Relaxed structures from a DFT study of the reaction S (adatom) + Ge (top layer) → S (top layer) + Ge (adatom) (an adatom's exchange into the top layer) on clean Si(001)-2×1, with its top layer of Ge

They can include metastable forms and reference structures, such as a clean host or a free molecule. Learned potentials proposed many of the starting structures, and made any amorphous part.

A slab (Ge16H32SSi96), relaxed in r2SCAN+rVV10 with the first 64 atoms held:
145
Lattice="15.3748 0 0 0 15.3748 0 0 0 22.5" pbc="T T F"
H 1.922 0.789 6
H 5.766 0.789 6
H 9.609 0.789 6
H 13.453 0.789 6
H 1.922 3.055 6
H 5.766 3.055 6
H 9.609 3.055 6
H 13.453 3.055 6
H 1.922 4.633 6
H 5.766 4.633 6
H 9.609 4.633 6
H 13.453 4.633 6
H 1.922 6.899 6
H 5.766 6.899 6
H 9.609 6.899 6
H 13.453 6.899 6
H 1.922 8.476 6
H 5.766 8.476 6
H 9.609 8.476 6
H 13.453 8.476 6
H 1.922 10.742 6
H 5.766 10.742 6
H 9.609 10.742 6
H 13.453 10.742 6
H 1.922 12.32 6
H 5.766 12.32 6
H 9.609 12.32 6
H 13.453 12.32 6
H 1.922 14.586 6
H 5.766 14.586 6
H 9.609 14.586 6
H 13.453 14.586 6
Si 1.922 1.922 6.968
Si 5.766 1.922 6.968
Si 9.609 1.922 6.968
Si 13.453 1.922 6.968
Si 1.922 5.766 6.968
Si 5.766 5.766 6.968
Si 9.609 5.766 6.968
Si 13.453 5.766 6.968
Si 1.922 9.609 6.968
Si 5.766 9.609 6.968
Si 9.609 9.609 6.968
Si 13.453 9.609 6.968
Si 1.922 13.453 6.968
Si 5.766 13.453 6.968
Si 9.609 13.453 6.968
Si 13.453 13.453 6.968
Si 0 1.922 8.327
Si 3.844 1.922 8.327
Si 7.687 1.922 8.327
Si 11.531 1.922 8.327
Si 0 5.766 8.327
Si 3.844 5.766 8.327
Si 7.687 5.766 8.327
Si 11.531 5.766 8.327
Si 0 9.609 8.327
Si 3.844 9.609 8.327
Si 7.687 9.609 8.327
Si 11.531 9.609 8.327
Si 0 13.453 8.327
Si 3.844 13.453 8.327
Si 7.687 13.453 8.327
Si 11.531 13.453 8.327
Si 3.859 0 9.693
Si 7.636 0 9.684
Si 11.539 0 9.679
Si 15.322 0 9.685
Si 0.001 3.838 9.669
Si 3.907 3.849 9.699
Si 11.544 3.837 9.67
Si 7.673 3.85 9.701
Si 3.881 7.687 9.682
Si 7.642 7.687 9.693
Si 11.528 7.687 9.677
Si 15.324 7.687 9.672
Si 0.001 11.536 9.669
Si 3.908 11.526 9.698
Si 7.674 11.525 9.701
Si 11.544 11.537 9.67
Si 1.912 7.688 10.932
Si 1.893 0 10.973
Si 9.586 0 10.96
Si 1.952 3.846 10.973
Si 13.465 3.786 11.032
Si 9.621 3.867 11.003
Si 9.585 7.687 10.985
Si 1.952 11.53 10.973
Si 9.621 11.507 11.003
Si 13.465 11.589 11.033
Si 5.746 -0.001 11.132
Si 13.423 0 11.11
Si 5.752 7.687 11.146
Si 13.425 7.687 11.084
Si 5.795 3.868 11.163
Si 5.795 11.506 11.163
Si 1.926 1.927 12.317
Si 9.605 1.917 12.299
Si 1.94 5.797 12.29
Si 1.94 9.58 12.289
Si 1.926 13.449 12.318
Si 9.606 13.458 12.299
Si 13.387 5.691 12.375
Si 9.631 5.793 12.352
Si 9.63 9.582 12.352
Si 13.386 9.683 12.376
Si 5.787 1.924 12.534
Si 13.434 1.918 12.496
Si 5.787 13.449 12.533
Si 13.434 13.456 12.496
Si 5.792 5.8 12.59
Si 5.791 9.573 12.592
Si 15.359 5.719 13.617
Si 15.359 9.654 13.618
Si 11.503 5.645 13.747
Si 11.502 9.73 13.747
Si 0.048 1.775 13.784
Si 7.782 1.798 13.815
Si 3.782 2.046 13.803
Si 11.454 2.054 13.787
Si 3.738 5.699 13.849
Si 3.736 9.676 13.849
Si 3.783 13.328 13.804
Si 11.454 13.323 13.788
Si 0.047 13.597 13.784
Si 7.782 13.573 13.814
Si 7.814 5.945 13.89
Si 7.813 9.426 13.892
Ge 2.91 0 14.613
Ge 10.607 0.001 14.603
Ge 0.935 3.788 14.628
Ge 8.67 3.856 14.596
Ge 8.669 11.515 14.596
Ge 0.934 11.585 14.629
Ge 2.773 7.686 14.809
Ge 11.497 7.688 14.941
Ge 15.317 7.686 14.92
Ge 0.516 -0.001 15.396
Ge 3.313 3.848 15.412
Ge 11.053 3.866 15.371
Ge 3.314 11.526 15.412
Ge 11.052 11.51 15.371
Ge 8.23 15.373 15.424
Ge 8.582 7.685 15.508
S 13.493 7.69 16.294

A slab (Ge16H32SSi96), relaxed in r2SCAN+rVV10 with the first 64 atoms held:
145
Lattice="15.3748 0 0 0 15.3748 0 0 0 22.5" pbc="T T F"
H 1.922 0.789 6
H 5.766 0.789 6
H 9.609 0.789 6
H 13.453 0.789 6
H 1.922 3.055 6
H 5.766 3.055 6
H 9.609 3.055 6
H 13.453 3.055 6
H 1.922 4.633 6
H 5.766 4.633 6
H 9.609 4.633 6
H 13.453 4.633 6
H 1.922 6.899 6
H 5.766 6.899 6
H 9.609 6.899 6
H 13.453 6.899 6
H 1.922 8.476 6
H 5.766 8.476 6
H 9.609 8.476 6
H 13.453 8.476 6
H 1.922 10.742 6
H 5.766 10.742 6
H 9.609 10.742 6
H 13.453 10.742 6
H 1.922 12.32 6
H 5.766 12.32 6
H 9.609 12.32 6
H 13.453 12.32 6
H 1.922 14.586 6
H 5.766 14.586 6
H 9.609 14.586 6
H 13.453 14.586 6
Si 1.922 1.922 6.968
Si 5.766 1.922 6.968
Si 9.609 1.922 6.968
Si 13.453 1.922 6.968
Si 1.922 5.766 6.968
Si 5.766 5.766 6.968
Si 9.609 5.766 6.968
Si 13.453 5.766 6.968
Si 1.922 9.609 6.968
Si 5.766 9.609 6.968
Si 9.609 9.609 6.968
Si 13.453 9.609 6.968
Si 1.922 13.453 6.968
Si 5.766 13.453 6.968
Si 9.609 13.453 6.968
Si 13.453 13.453 6.968
Si 0 1.922 8.327
Si 3.844 1.922 8.327
Si 7.687 1.922 8.327
Si 11.531 1.922 8.327
Si 0 5.766 8.327
Si 3.844 5.766 8.327
Si 7.687 5.766 8.327
Si 11.531 5.766 8.327
Si 0 9.609 8.327
Si 3.844 9.609 8.327
Si 7.687 9.609 8.327
Si 11.531 9.609 8.327
Si 0 13.453 8.327
Si 3.844 13.453 8.327
Si 7.687 13.453 8.327
Si 11.531 13.453 8.327
Si 3.89 -0.001 9.688
Si 15.352 0.001 9.683
Si 3.862 3.848 9.698
Si 7.635 3.847 9.7
Si 15.313 3.846 9.688
Si 11.512 3.851 9.71
Si 3.885 7.676 9.668
Si 7.678 7.682 9.678
Si 11.611 7.67 9.662
Si 15.373 7.685 9.68
Si 3.854 11.539 9.673
Si 7.646 11.536 9.676
Si 15.335 11.535 9.682
Si 11.58 11.551 9.658
Si 7.669 15.366 9.696
Si 11.556 15.364 9.706
Si 9.665 7.617 10.915
Si 9.626 11.563 10.908
Si 1.935 0.004 10.963
Si 1.891 3.846 10.964
Si 9.555 3.878 11.033
Si 1.951 7.686 10.967
Si 1.907 11.529 10.967
Si 9.605 15.346 11.024
Si 5.786 0.006 11.132
Si 13.466 0.012 11.124
Si 5.748 3.863 11.15
Si 13.413 3.855 11.127
Si 5.771 7.649 11.086
Si 13.495 7.679 11.109
Si 5.739 11.547 11.093
Si 13.444 11.543 11.114
Si 9.751 9.598 12.091
Si 1.909 1.923 12.301
Si 9.587 1.916 12.33
Si 1.909 5.765 12.306
Si 1.952 9.608 12.306
Si 1.908 13.455 12.295
Si 9.544 5.809 12.412
Si 5.72 9.592 12.409
Si 9.563 13.382 12.389
Si 5.754 1.928 12.531
Si 13.436 1.933 12.524
Si 13.428 5.776 12.53
Si 13.498 9.61 12.481
Si 5.734 13.449 12.528
Si 13.456 13.466 12.518
Si 5.787 5.785 12.574
Si 7.845 9.555 13.343
Si 11.496 9.451 13.71
Si 3.752 1.8 13.797
Si 11.436 1.846 13.808
Si 0.061 2.053 13.796
Si 7.737 2.084 13.828
Si 0.057 5.639 13.796
Si 3.76 5.903 13.795
Si 11.447 5.96 13.838
Si 3.803 9.474 13.807
Si 0.097 9.731 13.781
Si 0.073 13.322 13.799
Si 3.742 13.588 13.793
Si 11.472 13.618 13.829
Si 7.674 13.355 13.905
Si 7.736 5.818 13.967
Ge 0.926 0.004 14.606
Ge 2.896 3.855 14.607
Ge 10.576 3.911 14.621
Ge 0.941 7.68 14.607
Ge 2.919 11.522 14.601
Ge 10.761 11.505 14.572
Ge 8.618 0.048 14.672
Ge 8.303 11.216 14.933
Ge 8.496 7.98 14.981
Ge 3.306 0.006 15.414
Ge 11.008 0.044 15.425
Ge 0.513 3.847 15.407
Ge 8.209 3.892 15.425
Ge 3.324 7.686 15.42
Ge 11.014 7.78 15.433
Ge 0.534 11.519 15.405
S 7.788 9.684 16.555

A slab (Ge16H32SSi96), relaxed in r2SCAN+rVV10 with the first 64 atoms held:
145
Lattice="15.3748 0 0 0 15.3748 0 0 0 25" pbc="T T F"
H 1.922 0.789 6
H 5.766 0.789 6
H 9.609 0.789 6
H 13.453 0.789 6
H 1.922 3.055 6
H 5.766 3.055 6
H 9.609 3.055 6
H 13.453 3.055 6
H 1.922 4.633 6
H 5.766 4.633 6
H 9.609 4.633 6
H 13.453 4.633 6
H 1.922 6.899 6
H 5.766 6.899 6
H 9.609 6.899 6
H 13.453 6.899 6
H 1.922 8.476 6
H 5.766 8.476 6
H 9.609 8.476 6
H 13.453 8.476 6
H 1.922 10.742 6
H 5.766 10.742 6
H 9.609 10.742 6
H 13.453 10.742 6
H 1.922 12.32 6
H 5.766 12.32 6
H 9.609 12.32 6
H 13.453 12.32 6
H 1.922 14.586 6
H 5.766 14.586 6
H 9.609 14.586 6
H 13.453 14.586 6
Si 1.922 1.922 6.968
Si 5.766 1.922 6.968
Si 9.609 1.922 6.968
Si 13.453 1.922 6.968
Si 1.922 5.766 6.968
Si 5.766 5.766 6.968
Si 9.609 5.766 6.968
Si 13.453 5.766 6.968
Si 1.922 9.609 6.968
Si 5.766 9.609 6.968
Si 9.609 9.609 6.968
Si 13.453 9.609 6.968
Si 1.922 13.453 6.968
Si 5.766 13.453 6.968
Si 9.609 13.453 6.968
Si 13.453 13.453 6.968
Si 0 1.922 8.327
Si 3.844 1.922 8.327
Si 7.687 1.922 8.327
Si 11.531 1.922 8.327
Si 0 5.766 8.327
Si 3.844 5.766 8.327
Si 7.687 5.766 8.327
Si 11.531 5.766 8.327
Si 0 9.609 8.327
Si 3.844 9.609 8.327
Si 7.687 9.609 8.327
Si 11.531 9.609 8.327
Si 0 13.453 8.327
Si 3.844 13.453 8.327
Si 7.687 13.453 8.327
Si 11.531 13.453 8.327
Si 3.894 0 9.684
Si 7.675 0 9.686
Si 11.578 0 9.689
Si 15.358 0 9.687
Si 3.858 3.843 9.682
Si 7.635 3.841 9.678
Si 11.55 3.839 9.672
Si 15.33 3.842 9.68
Si 3.9 7.687 9.69
Si 7.677 7.687 9.692
Si 11.559 7.687 9.696
Si 15.358 7.687 9.689
Si 3.859 11.532 9.682
Si 7.635 11.534 9.678
Si 11.55 11.536 9.672
Si 15.33 11.533 9.681
Si 9.593 3.832 10.938
Si 9.594 11.54 10.938
Si 1.944 0.001 10.964
Si 9.63 -0.001 10.976
Si 1.901 3.844 10.964
Si 1.945 7.688 10.966
Si 9.619 7.687 11.005
Si 1.902 11.532 10.964
Si 5.788 0 11.118
Si 13.472 0 11.125
Si 5.741 3.844 11.116
Si 13.433 3.834 11.106
Si 5.796 7.688 11.134
Si 13.462 7.688 11.121
Si 5.741 11.532 11.116
Si 13.433 11.541 11.106
Si 1.919 1.923 12.3
Si 9.598 1.93 12.3
Si 9.572 5.725 12.296
Si 1.925 5.765 12.302
Si 1.926 9.611 12.302
Si 9.572 9.648 12.297
Si 9.598 13.442 12.298
Si 1.92 13.454 12.3
Si 5.761 1.922 12.511
Si 13.449 1.925 12.52
Si 5.777 5.752 12.526
Si 13.476 5.752 12.501
Si 5.777 9.623 12.525
Si 13.476 9.623 12.501
Si 13.45 13.45 12.521
Si 5.762 13.453 12.512
Si 11.463 5.716 13.75
Si 3.768 1.795 13.791
Si 11.447 1.786 13.794
Si 0.072 2.05 13.794
Si 7.75 2.057 13.798
Si 0.082 5.631 13.798
Si 7.772 5.595 13.805
Si 3.776 5.895 13.793
Si 3.776 9.483 13.793
Si 0.082 9.74 13.797
Si 11.463 9.661 13.75
Si 7.771 9.781 13.806
Si 0.072 13.32 13.795
Si 7.752 13.319 13.796
Si 3.769 13.582 13.792
Si 11.446 13.59 13.793
Ge 8.617 0.001 14.583
Ge 2.909 3.846 14.605
Ge 0.938 7.686 14.606
Ge 2.911 11.531 14.606
Ge 0.934 15.373 14.602
Ge 10.515 3.766 14.684
Ge 10.514 11.612 14.684
Ge 8.285 7.688 14.817
Ge 10.751 7.689 14.832
Ge 3.316 0.001 15.405
Ge 10.995 0.001 15.399
Ge 0.526 3.839 15.413
Ge 3.322 7.689 15.407
Ge 0.528 11.532 15.413
Ge 8.129 3.827 15.465
Ge 8.128 11.55 15.465
S 9.549 7.687 16.719

A slab (Ge16H32SSi96), relaxed in r2SCAN+rVV10 with the first 64 atoms held:
145
Lattice="15.3748 0 0 0 15.3748 0 0 0 25" pbc="T T F"
H 1.922 0.789 6
H 5.766 0.789 6
H 9.609 0.789 6
H 13.453 0.789 6
H 1.922 3.055 6
H 5.766 3.055 6
H 9.609 3.055 6
H 13.453 3.055 6
H 1.922 4.633 6
H 5.766 4.633 6
H 9.609 4.633 6
H 13.453 4.633 6
H 1.922 6.899 6
H 5.766 6.899 6
H 9.609 6.899 6
H 13.453 6.899 6
H 1.922 8.476 6
H 5.766 8.476 6
H 9.609 8.476 6
H 13.453 8.476 6
H 1.922 10.742 6
H 5.766 10.742 6
H 9.609 10.742 6
H 13.453 10.742 6
H 1.922 12.32 6
H 5.766 12.32 6
H 9.609 12.32 6
H 13.453 12.32 6
H 1.922 14.586 6
H 5.766 14.586 6
H 9.609 14.586 6
H 13.453 14.586 6
Si 1.922 1.922 6.968
Si 5.766 1.922 6.968
Si 9.609 1.922 6.968
Si 13.453 1.922 6.968
Si 1.922 5.766 6.968
Si 5.766 5.766 6.968
Si 9.609 5.766 6.968
Si 13.453 5.766 6.968
Si 1.922 9.609 6.968
Si 5.766 9.609 6.968
Si 9.609 9.609 6.968
Si 13.453 9.609 6.968
Si 1.922 13.453 6.968
Si 5.766 13.453 6.968
Si 9.609 13.453 6.968
Si 13.453 13.453 6.968
Si 0 1.922 8.327
Si 3.844 1.922 8.327
Si 7.687 1.922 8.327
Si 11.531 1.922 8.327
Si 0 5.766 8.327
Si 3.844 5.766 8.327
Si 7.687 5.766 8.327
Si 11.531 5.766 8.327
Si 0 9.609 8.327
Si 3.844 9.609 8.327
Si 7.687 9.609 8.327
Si 11.531 9.609 8.327
Si 0 13.453 8.327
Si 3.844 13.453 8.327
Si 7.687 13.453 8.327
Si 11.531 13.453 8.327
Si 3.889 0.001 9.696
Si 7.664 0.005 9.698
Si 11.575 -0.001 9.689
Si 15.365 0 9.695
Si 3.856 3.847 9.689
Si 7.648 3.838 9.677
Si 11.54 3.838 9.678
Si 15.318 3.844 9.688
Si 3.874 7.687 9.672
Si 7.682 7.696 9.655
Si 11.594 7.689 9.663
Si 15.36 7.69 9.681
Si 3.865 11.525 9.694
Si 7.643 11.53 9.69
Si 11.55 11.534 9.682
Si 15.334 11.525 9.697
Si 9.641 7.688 10.915
Si 1.946 0.007 10.992
Si 9.626 0.003 10.978
Si 1.893 3.82 10.972
Si 9.589 3.836 10.967
Si 1.934 7.665 10.972
Si 1.913 11.513 10.99
Si 9.597 11.537 10.967
Si 5.777 0.024 11.148
Si 5.761 3.831 11.105
Si 13.412 3.833 11.116
Si 5.789 7.718 11.053
Si 13.472 7.687 11.107
Si 5.751 11.537 11.137
Si 13.427 11.531 11.126
Si 13.47 15.369 11.123
Si 9.596 5.787 12.25
Si 1.944 1.927 12.341
Si 9.597 1.925 12.324
Si 1.851 5.743 12.303
Si 1.941 9.569 12.33
Si 9.621 9.588 12.252
Si 1.924 13.442 12.317
Si 9.606 13.452 12.316
Si 5.804 5.808 12.407
Si 13.443 1.913 12.521
Si 13.396 5.768 12.491
Si 5.786 9.587 12.513
Si 13.436 9.598 12.511
Si 13.45 13.45 12.53
Si 5.766 13.462 12.531
Si 5.728 1.951 12.566
Si 3.797 5.846 13.597
Si 7.788 5.77 13.709
Si 7.826 9.617 13.722
Si 11.45 1.794 13.816
Si 0.065 2.043 13.789
Si 7.741 2.096 13.813
Si 15.368 5.569 13.781
Si 11.396 5.895 13.767
Si 3.81 9.507 13.828
Si 11.421 9.472 13.779
Si 0.063 9.725 13.792
Si 0.076 13.319 13.807
Si 7.759 13.303 13.809
Si 3.774 13.613 13.814
Si 11.453 13.585 13.815
Si 3.728 1.922 13.875
Ge 0.941 0.003 14.612
Ge 8.603 0.017 14.64
Ge 10.552 3.844 14.59
Ge 0.797 7.627 14.586
Ge 10.573 11.529 14.586
Ge 2.918 11.566 14.64
S 8.151 7.689 14.859
Ge 2.985 3.917 15.066
Ge 3.207 7.618 15.242
Ge 3.314 0.042 15.414
Ge 10.992 0.003 15.421
Ge 0.458 3.829 15.416
Ge 8.162 3.974 15.368
Ge 10.694 7.682 15.364
Ge 8.198 11.426 15.367
Ge 0.526 11.516 15.415
Ge 4.604 5.555 15.935
